Crystal record: BaSrLa2Au8 (Immm)

This crystal was built from BaLaAu4 (P6/mmm; itself a constructed crystal) by replacing 50% of the Ba by Sr in an ordered pattern.

r2SCAN: meta-GGA DFT, gave the structure
HSE06: hybrid DFT, relaxed for itself
PBEsol: plane-wave DFT, relaxed for itself
PET-OMat-S: machine-learned potential, relaxed for itself

Computing times, on virtual CPUs of a shared AMD EPYC server
Method | k-points | One run
r2SCAN | 7×7×7 | 2.1 min on 2 CPUs
PBEsol | 7×7×7 | 2.4 min on 1 CPU
r2SCAN+D3(BJ)-ATM | 7×7×7 | 86 s on 2 CPUs
HSE06 | 7×7×7 | 82 s on 16 CPUs
PET-OMat-S | n/a | under 1 s on 1 CPU
One run is the wall time to compute the 12-atom cell from scratch, at fixed geometry with those k-points, plus any analysis of its bands, orbitals and charges, which differs between methods.

HSE06 tends to make a metal's bands too wide and its moments too large, so a GGA is often nearer to measurement. The density of states is a broadened average over interpolated bands, and can be 20% or more from the value at the Fermi level itself.

data_BaSrLa2Au8
_symmetry_space_group_name_H-M 'Immm'
_symmetry_Int_Tables_number 71
_cell_length_a 4.715
_cell_length_b 8.405
_cell_length_c 15.627
_cell_angle_alpha 90
_cell_angle_beta 90
_cell_angle_gamma 90
loop_
_atom_site_label
_atom_site_fract_x
_atom_site_fract_y
_atom_site_fract_z
Sr1 0 0 0
Ba1 0 0 0.5
La1 0 0 0.2477
Au1 0 0.3344 0.1418
Au2 0 0.3364 0.365

Method | Formation energy (eV/atom) | Volume per atom (Å³) | Bulk modulus (GPa) | Density of states within 0.4 eV of E_F (states/eV per atom)
r2SCAN | −0.844 | 25.81 | n/a | 0.55
HSE06 | −0.762 | 26.20 | n/a | 0.48
PBEsol | −0.727 | 24.81 | 65 | 0.57
PET-OMat-S | −0.798 | 26.53 | 53 | n/a

It has no band gap in r2SCAN. It has none in HSE06 either.

At 0 K, r2SCAN finds no imaginary vibration at the zone centre.